Relaxed structures: I41/amd Mg2NF(001) on Fd-3m Ge(110)

4 cells of Mg2NF(001) on 3 of Ge(110), with [110] along [001]; the film is strained by +2.1% and −3.7% in the plane and +0.8% along its normal. The learned potential PET-MAD placed the film on the substrate, for up to three pairs of terminations. DFT then relaxed up to 6 Å on each side of the interface, with the rest of the substrate held and the rest of the film rigid, and the same atoms of each slab alone.

The interface (32 F, 66 Ge, 6 H, 64 Mg and 32 N atoms), relaxed in r2SCAN+rVV10:
200
Lattice="0 5.658 0 -12.0024 0 0 0 0 56" pbc="T T F"
H -11.991 1.942 7.119
H -7.991 1.942 7.119
H -3.99 1.942 7.119
H -10.001 5.136 7.115
H -6 5.136 7.115
H -1.999 5.136 7.115
Ge -11.999 2.852 8.361
Ge -7.998 2.852 8.361
Ge -3.997 2.852 8.361
Ge -9.998 4.229 8.361
Ge -5.997 4.229 8.361
Ge -1.997 4.229 8.361
Ge -9.998 0.001 10.333
Ge -5.998 0.001 10.333
Ge -1.997 0.001 10.333
Ge -11.998 1.418 10.332
Ge -7.998 1.418 10.332
Ge -3.997 1.418 10.332
Ge -12.001 2.829 12.335
Ge -8 2.829 12.335
Ge -3.999 2.829 12.335
Ge -9.999 4.246 12.334
Ge -5.999 4.246 12.334
Ge -1.998 4.246 12.334
Ge -10.002 0 14.335
Ge -6.001 0 14.335
Ge -2 0 14.335
Ge -8.002 1.415 14.335
Ge -4.001 1.415 14.335
Ge 0 1.415 14.335
Ge -8.002 2.829 16.336
Ge -4.001 2.829 16.336
Ge 0 2.829 16.336
Ge -10.002 4.244 16.336
Ge -6.001 4.244 16.336
Ge -2 4.244 16.336
Ge -10.002 0 18.336
Ge -6.001 0 18.336
Ge -2 0 18.336
Ge -8.002 1.415 18.336
Ge -4.001 1.415 18.336
Ge 0 1.415 18.336
Ge -8.002 2.829 20.337
Ge -4.001 2.829 20.337
Ge 0 2.829 20.337
Ge -10.002 4.244 20.337
Ge -6.001 4.244 20.337
Ge -2 4.244 20.337
Ge -10.002 0 22.337
Ge -6.001 0 22.337
Ge -2 0 22.337
Ge -8.002 1.415 22.337
Ge -4.001 1.415 22.337
Ge 0 1.415 22.337
Ge -4.031 2.841 24.298
Ge -11.989 2.855 24.317
Ge -9.96 4.234 24.308
Ge -2.007 4.227 24.309
Ge -7.969 2.798 24.411
Ge -6.02 4.271 24.411
Ge -9.934 0.028 26.254
Ge -2.031 0.022 26.25
Ge -11.99 1.378 26.31
Ge -4.058 1.422 26.263
Ge -7.946 1.441 26.525
Ge -5.997 5.607 26.524
Ge -0.059 3.259 27.826
Ge -3.925 2.595 28.336
Ge -2.189 4.368 28.325
Ge -10.005 4.466 28.356
Ge -8.142 2.826 28.661
Ge -5.776 4.181 28.652
Mg -3.534 0.678 30.226
Mg -10.065 0.549 30.36
N -5.413 4.896 30.522
N -8.401 2.069 30.552
Mg -0.912 3.541 30.667
F -11.338 2.046 30.824
Mg -6.912 3.49 31.009
Mg -6.87 0.665 31.124
N -2.299 2.099 31.12
N -11.448 4.89 31.169
F -5.494 2.114 31.34
Mg -3.846 3.429 31.273
Mg -9.983 3.484 31.287
F -8.355 4.894 31.27
Mg -0.86 0.682 31.422
F -2.497 4.963 31.455
F -6.927 3.478 33.095
Mg -8.453 1.974 33.185
Mg -2.383 2.085 33.166
Mg -11.413 4.881 33.193
Mg -5.331 4.967 33.186
N -6.899 0.638 33.416
N -9.869 3.403 33.465
N -3.949 3.517 33.48
F -9.867 0.603 33.581
F -3.92 0.68 33.568
N -0.879 0.672 33.554
F -0.896 3.493 33.688
Mg -5.389 2.079 33.777
Mg -8.405 4.858 33.784
Mg -2.392 4.913 33.801
Mg -11.416 2.055 33.896
Mg -6.899 0.643 35.611
Mg -0.898 0.643 35.611
Mg -9.899 3.472 35.611
Mg -3.898 3.472 35.611
N -11.399 2.057 35.994
F -8.398 2.057 35.991
N -5.398 2.057 35.994
F -2.397 2.057 35.991
F -11.399 4.886 35.991
N -8.399 4.886 35.994
F -5.397 4.886 35.991
N -2.397 4.886 35.994
Mg -9.899 0.642 36.376
Mg -3.898 0.642 36.376
Mg -6.899 3.471 36.376
Mg -0.898 3.471 36.376
Mg -11.401 2.056 38.128
Mg -5.4 2.056 38.128
Mg -8.4 4.885 38.128
Mg -2.399 4.885 38.128
N -9.899 0.643 38.511
F -6.898 0.64 38.511
N -3.898 0.643 38.511
F -0.896 0.64 38.511
F -9.898 3.469 38.511
N -6.898 3.472 38.511
F -3.897 3.469 38.511
N -0.897 3.472 38.511
Mg -8.398 2.057 38.894
Mg -2.397 2.057 38.894
Mg -11.399 4.886 38.894
Mg -5.398 4.886 38.894
Mg -9.899 0.643 40.645
Mg -3.898 0.643 40.645
Mg -6.899 3.472 40.645
Mg -0.898 3.472 40.645
F -11.399 2.057 41.026
N -8.399 2.057 41.028
F -5.397 2.057 41.026
N -2.397 2.057 41.028
N -11.399 4.886 41.028
F -8.398 4.886 41.026
N -5.398 4.886 41.028
F -2.397 4.886 41.026
Mg -6.899 0.642 41.411
Mg -0.898 0.642 41.411
Mg -9.899 3.471 41.411
Mg -3.898 3.471 41.411
Mg -8.4 2.056 43.162
Mg -2.399 2.056 43.162
Mg -11.401 4.885 43.162
Mg -5.4 4.885 43.162
F -9.898 0.64 43.545
N -6.898 0.643 43.545
F -3.897 0.64 43.545
N -0.897 0.643 43.545
N -9.899 3.472 43.545
F -6.898 3.469 43.545
N -3.898 3.472 43.545
F -0.896 3.469 43.545
Mg -11.399 2.057 43.928
Mg -5.398 2.057 43.928
Mg -8.398 4.886 43.928
Mg -2.397 4.886 43.928
Mg -6.899 0.643 45.66
Mg -0.898 0.643 45.66
Mg -9.9 3.472 45.66
Mg -3.899 3.472 45.66
F -8.399 2.056 45.992
F -2.397 2.056 45.992
F -11.399 4.885 45.992
F -5.398 4.885 45.992
N -11.4 2.057 46.07
N -5.399 2.057 46.07
N -8.4 4.886 46.07
N -2.399 4.886 46.07
Mg -9.9 0.642 46.453
Mg -3.899 0.642 46.453
Mg -6.899 3.471 46.453
Mg -0.898 3.471 46.453
Mg -11.402 2.056 48.288
Mg -5.4 2.056 48.288
Mg -8.401 4.885 48.288
Mg -2.4 4.885 48.288
N -9.9 0.643 48.55
N -3.898 0.643 48.55
N -6.899 3.472 48.55
N -0.898 3.472 48.55
F -6.899 0.641 48.904
F -0.898 0.641 48.904
Mg -8.401 2.058 48.93
Mg -2.4 2.058 48.93
F -9.899 3.47 48.904
F -3.898 3.47 48.904
Mg -11.402 4.887 48.93
Mg -5.4 4.887 48.93

The strained slab of I41/amd Mg2NF(001) alone (32 F, 64 Mg and 32 N atoms), relaxed in r2SCAN+rVV10:
128
Lattice="0 5.658 0 -12.0024 0 0 0 0 32" pbc="T T F"
Mg -9.895 0.627 6.849
Mg -3.893 0.627 6.848
Mg -6.894 3.456 6.849
Mg -0.893 3.456 6.847
F -11.395 2.041 6.892
F -5.394 2.042 6.893
F -8.395 4.87 6.894
F -2.393 4.87 6.891
N -8.395 2.042 7.207
N -2.393 2.042 7.207
N -11.395 4.87 7.207
N -5.394 4.871 7.207
Mg -6.894 0.627 7.487
Mg -0.893 0.627 7.486
Mg -9.895 3.456 7.487
Mg -3.894 3.456 7.486
Mg -8.395 2.042 9.316
Mg -2.393 2.042 9.315
Mg -11.395 4.87 9.316
Mg -5.394 4.871 9.316
F -9.895 0.627 9.743
N -6.894 0.627 9.69
F -3.893 0.627 9.743
N -0.893 0.627 9.69
N -9.895 3.456 9.69
F -6.894 3.456 9.743
N -3.893 3.456 9.69
F -0.893 3.456 9.745
Mg -11.395 2.042 10.101
Mg -5.394 2.042 10.101
Mg -8.394 4.87 10.101
Mg -2.393 4.871 10.101
Mg -6.894 0.628 11.844
Mg -0.893 0.628 11.844
Mg -9.895 3.457 11.844
Mg -3.894 3.457 11.844
N -11.395 2.041 12.227
F -8.393 2.042 12.225
N -5.393 2.041 12.227
F -2.392 2.042 12.225
F -11.394 4.871 12.225
N -8.394 4.87 12.227
F -5.393 4.871 12.225
N -2.393 4.87 12.227
Mg -9.895 0.627 12.61
Mg -3.894 0.627 12.61
Mg -6.894 3.456 12.61
Mg -0.893 3.456 12.61
Mg -11.396 2.041 14.361
Mg -5.395 2.041 14.361
Mg -8.396 4.87 14.361
Mg -2.395 4.87 14.361
N -9.894 0.628 14.744
F -6.893 0.625 14.744
N -3.893 0.628 14.744
F -0.892 0.625 14.744
F -9.894 3.454 14.744
N -6.894 3.457 14.744
F -3.892 3.454 14.744
N -0.892 3.457 14.744
Mg -8.394 2.041 15.127
Mg -2.392 2.041 15.127
Mg -11.394 4.87 15.127
Mg -5.393 4.87 15.127
Mg -9.895 0.628 16.878
Mg -3.894 0.628 16.878
Mg -6.894 3.457 16.878
Mg -0.893 3.457 16.878
F -11.394 2.042 17.259
N -8.394 2.041 17.261
F -5.393 2.042 17.259
N -2.393 2.041 17.261
N -11.395 4.87 17.261
F -8.393 4.871 17.259
N -5.393 4.87 17.261
F -2.392 4.871 17.259
Mg -6.894 0.627 17.644
Mg -0.893 0.627 17.644
Mg -9.895 3.456 17.644
Mg -3.894 3.456 17.644
Mg -8.396 2.041 19.395
Mg -2.395 2.041 19.395
Mg -11.396 4.87 19.395
Mg -5.395 4.87 19.395
F -9.894 0.625 19.778
N -6.894 0.628 19.778
F -3.892 0.625 19.778
N -0.892 0.628 19.778
N -9.894 3.457 19.778
F -6.893 3.454 19.778
N -3.893 3.457 19.778
F -0.892 3.454 19.778
Mg -11.394 2.041 20.161
Mg -5.393 2.041 20.161
Mg -8.394 4.87 20.161
Mg -2.392 4.87 20.161
Mg -6.895 0.627 21.894
Mg -0.894 0.627 21.894
Mg -9.895 3.457 21.894
Mg -3.894 3.457 21.894
F -8.394 2.04 22.225
F -2.393 2.04 22.225
F -11.395 4.869 22.225
F -5.393 4.869 22.225
N -11.396 2.042 22.303
N -5.395 2.042 22.303
N -8.395 4.87 22.303
N -2.394 4.87 22.303
Mg -9.895 0.627 22.687
Mg -3.894 0.627 22.687
Mg -6.895 3.456 22.687
Mg -0.894 3.456 22.687
Mg -11.397 2.041 24.521
Mg -5.396 2.041 24.521
Mg -8.396 4.87 24.521
Mg -2.395 4.87 24.521
N -9.895 0.627 24.783
N -3.894 0.627 24.783
N -6.894 3.456 24.783
N -0.893 3.456 24.783
F -6.894 0.626 25.137
F -0.893 0.626 25.137
F -9.895 3.455 25.137
F -3.894 3.455 25.137
Mg -8.396 2.042 25.163
Mg -2.395 2.042 25.163
Mg -11.397 4.872 25.163
Mg -5.396 4.872 25.163
